Relaxed structures: P4/nmm CaHI(001) on Fd-3m C(100)

2 cells of CaHI(001) on 5 of C(100), with [1-10] along [01-3]; the film is strained by −0.8% and −0.8% in the plane and +1.1% along its normal. The learned potential PET-MAD placed the film on the substrate, for up to three pairs of terminations. DFT then relaxed up to 6 Å on each side of the interface, with the rest of the substrate held and the rest of the film rigid, and the same atoms of each slab alone.

The strained slab of P4/nmm CaHI(001) alone (12 Ca, 12 H and 12 I atoms), relaxed in r2SCAN+rVV10:
36
Lattice="2.5165 5.0329 0 -5.0329 2.5165 0 0 0 38.4" pbc="T T F"
I -2.196 3.557 7.526
I 1.578 4.815 7.526
Ca 0.32 2.302 9.133
Ca -0.94 6.076 9.135
H -1.57 1.671 10.358
H -4.086 2.928 10.358
H -0.31 4.186 10.358
H -2.827 5.445 10.356
Ca -2.198 3.557 11.583
Ca 1.577 4.816 11.584
I 0.321 2.298 13.154
I -0.937 6.073 13.154
I -2.195 3.556 16.373
I 1.579 4.814 16.373
Ca 0.321 2.298 17.963
Ca -0.937 6.073 17.963
H -1.566 1.669 19.19
H -4.082 2.927 19.19
H -0.308 4.185 19.19
H -2.824 5.444 19.19
Ca -2.195 3.556 20.418
Ca 1.579 4.814 20.418
I 0.321 2.298 22.007
I -0.937 6.073 22.007
I -2.195 3.556 25.227
I 1.579 4.814 25.227
Ca 0.321 2.298 26.816
Ca -0.937 6.073 26.816
H -1.569 1.668 28.042
H -4.084 2.927 28.041
H -0.309 4.185 28.041
H -2.827 5.442 28.042
Ca -2.197 3.556 29.266
Ca 1.577 4.814 29.266
I 0.32 2.297 30.874
I -0.938 6.072 30.874
